Relaxed structures: Pnnm Pd2B(010) on R-3 La4Ti3O12(01-12)

7 cells of Pd2B(010) on 2 of La4Ti3O12(01-12), with [101] along [2-1-10]; the film is strained by +2.7% and −3.0% in the plane and +0.2% along its normal. The learned potential PET-MAD placed the film on the substrate, for up to three pairs of terminations. DFT then relaxed up to 6 Å on each side of the interface, with the rest of the substrate held and the rest of the film rigid, and the same atoms of each slab alone.

The interface (35 B, 32 La, 96 O, 70 Pd and 24 Ti atoms), relaxed in r2SCAN+rVV10:
257
Lattice="5.5496 0 0 0 18.5312 0 0 0 44.8" pbc="T T F"
O 2.965 5.258 7.219
O 2.965 14.523 7.219
La 5.33 4.856 7.391
La 5.33 14.122 7.391
O 1.361 0.367 7.63
O 1.361 9.632 7.63
O 5.297 7.107 7.78
La 2.85 7.782 7.819
O 5.297 16.372 7.78
La 2.85 17.048 7.819
O 4.075 0.509 8.062
O 1.335 3.07 8.132
O 4.075 9.775 8.062
O 1.335 12.335 8.132
Ti 0.105 1.399 8.277
Ti 0.105 10.665 8.277
O 4.249 3.152 8.66
O 4.249 12.417 8.66
Ti 2.637 4.25 8.825
Ti 2.637 13.516 8.825
O 1.121 5.405 9.29
O 1.121 14.671 9.29
O 4.034 5.636 9.649
O 4.034 14.902 9.649
Ti 0.01 7.055 9.652
Ti 0.01 16.32 9.652
O 1.633 7.982 9.81
O 1.633 17.248 9.81
La 2.821 1.066 10.106
O 0.388 1.333 10.085
La 2.821 10.332 10.106
O 0.388 10.599 10.085
O 4.3 8.24 10.338
O 4.3 17.506 10.338
O 2.458 3.683 10.736
O 2.458 12.949 10.736
La 5.522 3.7 10.854
La 5.522 12.966 10.854
La 2.779 6.513 11.517
La 2.779 15.779 11.517
O 0.309 6.502 11.62
O 0.309 15.767 11.62
O 4.02 1.983 12.009
O 4.02 11.248 12.009
La 0 9.224 12.229
La 0 18.489 12.229
O 2.409 8.928 12.3
O 2.409 18.193 12.3
O 1.173 2.216 12.57
O 1.173 11.481 12.57
Ti 2.775 3.154 12.758
O 4.324 4.556 12.801
Ti 2.775 12.42 12.758
O 4.324 13.822 12.801
O 1.546 4.748 13.321
O 1.546 14.013 13.321
Ti 0 5.942 13.439
Ti 0 15.207 13.439
O 4.004 7.135 13.556
O 4.004 16.401 13.556
O 1.226 7.327 14.076
Ti 2.775 8.729 14.119
O 1.226 16.593 14.076
Ti 2.775 17.994 14.119
O 4.377 0.402 14.308
O 4.377 9.668 14.308
La 0 2.66 14.648
O 3.141 2.956 14.578
La 0 11.925 14.648
O 3.141 12.221 14.578
O 1.539 0.622 14.903
O 1.539 9.887 14.903
O 5.229 5.482 15.313
O 5.229 14.748 15.313
La 2.775 5.373 15.356
La 2.775 14.638 15.356
La 0 8.172 16.031
La 0 17.438 16.031
O 3.095 8.063 16.073
O 3.095 17.329 16.073
O 1.236 3.658 16.484
O 1.236 12.924 16.484
La 2.775 1.62 16.739
La 2.775 10.886 16.739
O 5.183 1.324 16.809
O 5.183 10.59 16.809
O 3.948 3.877 17.079
O 3.948 13.143 17.079
Ti 0 4.816 17.268
O 1.549 6.218 17.311
Ti 0 14.082 17.268
O 1.549 15.484 17.311
O 4.321 6.41 17.831
O 4.321 15.675 17.831
Ti 2.775 7.604 17.948
Ti 2.775 16.869 17.948
O 1.229 8.797 18.065
O 1.229 18.063 18.065
Ti 0 1.125 18.628
O 4.001 8.989 18.586
Ti 0 10.391 18.628
O 4.001 18.255 18.586
O 1.602 2.064 18.817
O 1.602 11.33 18.817
La 2.783 4.368 19.131
O 0.368 4.616 19.085
La 2.786 13.628 19.121
O 0.37 13.884 19.08
O 4.301 2.291 19.371
O 4.305 11.563 19.366
O 2.438 7.038 19.761
O 2.433 16.312 19.765
La 0.005 7.04 19.897
La 0.007 16.299 19.907
La 2.794 0.542 20.545
La 2.802 9.825 20.543
O 0.291 9.834 20.61
O 0.279 0.588 20.671
O 4.024 5.321 20.987
O 4.03 14.586 20.959
La 0.016 3.245 21.193
La 0.042 12.511 21.171
O 2.434 2.921 21.379
O 2.488 12.244 21.37
O 1.192 5.485 21.65
O 1.202 14.72 21.624
O 4.213 7.959 21.689
O 4.182 17.195 21.714
Ti 2.814 6.487 21.771
Ti 2.829 15.733 21.753
O 1.569 8.082 22.111
O 1.53 17.328 22.116
Ti 0.118 9.318 22.492
Ti 0.09 0.01 22.55
O 3.982 1.114 22.797
O 4.032 10.437 22.759
Ti 2.868 2.807 23.142
O 1.37 10.515 23.118
Ti 2.942 12.095 23.125
O 4.416 3.767 23.215
O 4.49 13.064 23.215
O 1.319 1.18 23.296
O 3.064 6.418 23.628
O 2.916 15.605 23.633
La 0.119 5.726 23.733
La 0.306 14.953 23.771
O 1.674 3.855 24.054
O 5.304 8.308 24.09
La 2.905 8.711 24.082
O 5.271 17.477 24.138
La 2.88 17.921 24.094
O 1.794 13.066 24.21
Pd 3.399 14.135 25.792
Pd 1.839 11.573 25.86
Pd 2.581 3.62 25.955
Pd 0.922 0.993 26.075
Pd 0.142 8.868 26.108
Pd 4.947 16.892 26.24
Pd 4.026 6.305 26.282
B 2.722 1.722 26.689
B 3.551 12.279 26.681
B 4.303 4.314 26.772
B 1.886 9.712 26.765
B 5.06 14.913 26.775
B 0.351 6.973 26.857
B 1.202 17.59 26.858
Pd 1.444 15.575 27.434
Pd 0.586 5.007 27.475
Pd 3.703 10.358 27.491
Pd 5.296 12.997 27.504
Pd 2.956 18.338 27.54
Pd 4.476 2.405 27.555
Pd 2.124 7.749 27.592
Pd 1.705 2.424 28.487
Pd 0.894 10.4 28.475
Pd 2.526 13.01 28.452
Pd 4.111 15.627 28.536
Pd 3.311 5.011 28.591
Pd 4.885 7.741 28.581
Pd 0.155 18.311 28.563
B 5.49 1.724 29.333
B 1.51 4.35 29.318
B 3.106 6.996 29.341
B 4.666 9.7 29.314
B 0.747 12.326 29.296
B 2.312 14.939 29.295
B 3.907 17.59 29.318
Pd 3.683 1.017 30.11
Pd 5.279 3.665 30.112
Pd 1.293 6.311 30.093
Pd 2.881 8.979 30.109
Pd 4.481 11.636 30.091
Pd 0.532 14.258 30.096
Pd 2.102 16.894 30.093
Pd 0.911 1.018 31.088
Pd 2.494 3.661 31.092
Pd 4.077 6.317 31.096
Pd 0.123 8.964 31.076
Pd 1.706 11.612 31.073
Pd 3.3 14.25 31.055
Pd 4.876 16.901 31.096
B 2.707 1.72 31.865
B 4.293 4.367 31.865
B 0.329 7.015 31.865
B 1.914 9.662 31.865
B 3.5 12.309 31.865
B 5.085 14.957 31.865
B 1.121 17.604 31.865
Pd 4.505 2.412 32.657
Pd 0.541 5.059 32.657
Pd 2.127 7.706 32.657
Pd 3.712 10.354 32.657
Pd 5.298 13.001 32.657
Pd 1.334 15.648 32.657
Pd 2.92 18.295 32.657
Pd 1.728 2.423 33.637
Pd 3.313 5.07 33.637
Pd 4.899 7.717 33.637
Pd 0.935 10.365 33.637
Pd 2.521 13.012 33.637
Pd 4.106 15.659 33.637
Pd 0.142 18.307 33.637
B 5.491 1.722 34.44
B 1.527 4.37 34.44
B 3.112 7.017 34.44
B 4.698 9.664 34.44
B 0.734 12.312 34.44
B 2.32 14.959 34.44
B 3.905 17.606 34.44
Pd 3.666 1.046 35.162
Pd 5.252 3.693 35.162
Pd 1.288 6.341 35.162
Pd 2.873 8.988 35.162
Pd 4.459 11.635 35.162
Pd 0.495 14.283 35.162
Pd 2.08 16.93 35.162
Pd 0.877 1.046 36.253
Pd 2.462 3.693 36.253
Pd 4.048 6.341 36.253
Pd 0.084 8.988 36.253
Pd 1.67 11.635 36.253
Pd 3.255 14.283 36.253
Pd 4.841 16.93 36.253
B 2.693 1.738 36.994
B 4.279 4.385 36.994
B 0.315 7.033 36.994
B 1.9 9.68 36.994
B 3.486 12.327 36.994
B 5.072 14.975 36.994
B 1.108 17.622 36.994
Pd 4.491 2.445 37.613
Pd 0.527 5.093 37.613
Pd 2.113 7.74 37.613
Pd 3.699 10.387 37.613
Pd 5.284 13.034 37.613
Pd 1.32 15.682 37.613
Pd 2.906 18.329 37.613

The strained slab of Pnnm Pd2B(010) alone (35 B and 70 Pd atoms), relaxed in r2SCAN+rVV10:
105
Lattice="5.5496 0 0 0 18.5312 0 0 0 25.6" pbc="T T F"
Pd 0.909 1.038 7.093
Pd 2.495 3.685 7.092
Pd 4.079 6.333 7.093
Pd 0.116 8.98 7.093
Pd 1.702 11.627 7.092
Pd 3.287 14.275 7.093
Pd 4.873 16.922 7.093
B 2.729 1.728 7.669
B 4.315 4.376 7.67
B 0.35 7.023 7.669
B 1.936 9.67 7.669
B 3.522 12.318 7.67
B 5.107 14.965 7.67
B 1.143 17.612 7.669
Pd 4.524 2.426 8.433
Pd 0.56 5.074 8.432
Pd 2.145 7.721 8.433
Pd 3.731 10.368 8.433
Pd 5.317 13.015 8.433
Pd 1.353 15.663 8.432
Pd 2.938 18.31 8.432
Pd 1.729 2.418 9.484
Pd 3.315 5.065 9.484
Pd 4.901 7.712 9.484
Pd 0.937 10.36 9.484
Pd 2.522 13.007 9.484
Pd 4.108 15.654 9.484
Pd 0.144 18.301 9.484
B 5.474 1.73 10.239
B 1.51 4.377 10.239
B 3.095 7.024 10.239
B 4.681 9.672 10.239
B 0.717 12.319 10.24
B 2.303 14.966 10.239
B 3.888 17.614 10.239
Pd 3.683 1.032 11.022
Pd 5.269 3.679 11.022
Pd 1.305 6.327 11.022
Pd 2.891 8.974 11.022
Pd 4.476 11.621 11.022
Pd 0.512 14.268 11.022
Pd 2.098 16.916 11.022
Pd 0.913 1.029 12.005
Pd 2.499 3.676 12.005
Pd 4.084 6.323 12.005
Pd 0.121 8.97 12.005
Pd 1.706 11.618 12.005
Pd 3.292 14.265 12.005
Pd 4.877 16.913 12.005
B 2.706 1.73 12.79
B 4.292 4.378 12.79
B 0.328 7.025 12.79
B 1.913 9.672 12.79
B 3.499 12.319 12.79
B 5.084 14.967 12.79
B 1.121 17.614 12.79
Pd 4.504 2.422 13.582
Pd 0.54 5.069 13.582
Pd 2.126 7.716 13.582
Pd 3.711 10.364 13.582
Pd 5.297 13.011 13.582
Pd 1.333 15.658 13.582
Pd 2.918 18.305 13.582
Pd 1.727 2.433 14.562
Pd 3.312 5.08 14.562
Pd 4.898 7.727 14.562
Pd 0.934 10.375 14.562
Pd 2.52 13.022 14.562
Pd 4.105 15.669 14.562
Pd 0.141 18.317 14.562
B 5.49 1.732 15.366
B 1.526 4.38 15.366
B 3.111 7.027 15.366
B 4.697 9.674 15.366
B 0.733 12.322 15.366
B 2.318 14.969 15.366
B 3.904 17.616 15.366
Pd 3.665 1.056 16.087
Pd 5.251 3.703 16.087
Pd 1.287 6.351 16.087
Pd 2.872 8.998 16.087
Pd 4.458 11.645 16.087
Pd 0.494 14.293 16.087
Pd 2.079 16.94 16.087
Pd 0.876 1.056 17.178
Pd 2.462 3.704 17.178
Pd 4.047 6.351 17.178
Pd 0.083 8.998 17.178
Pd 1.669 11.645 17.178
Pd 3.254 14.293 17.178
Pd 4.84 16.94 17.178
B 2.692 1.748 17.919
B 4.278 4.395 17.919
B 0.314 7.043 17.919
B 1.899 9.69 17.919
B 3.485 12.337 17.919
B 5.071 14.985 17.919
B 1.107 17.632 17.919
Pd 4.49 2.455 18.538
Pd 0.526 5.103 18.538
Pd 2.112 7.75 18.538
Pd 3.698 10.397 18.538
Pd 5.283 13.044 18.538
Pd 1.319 15.692 18.538
Pd 2.905 18.339 18.538
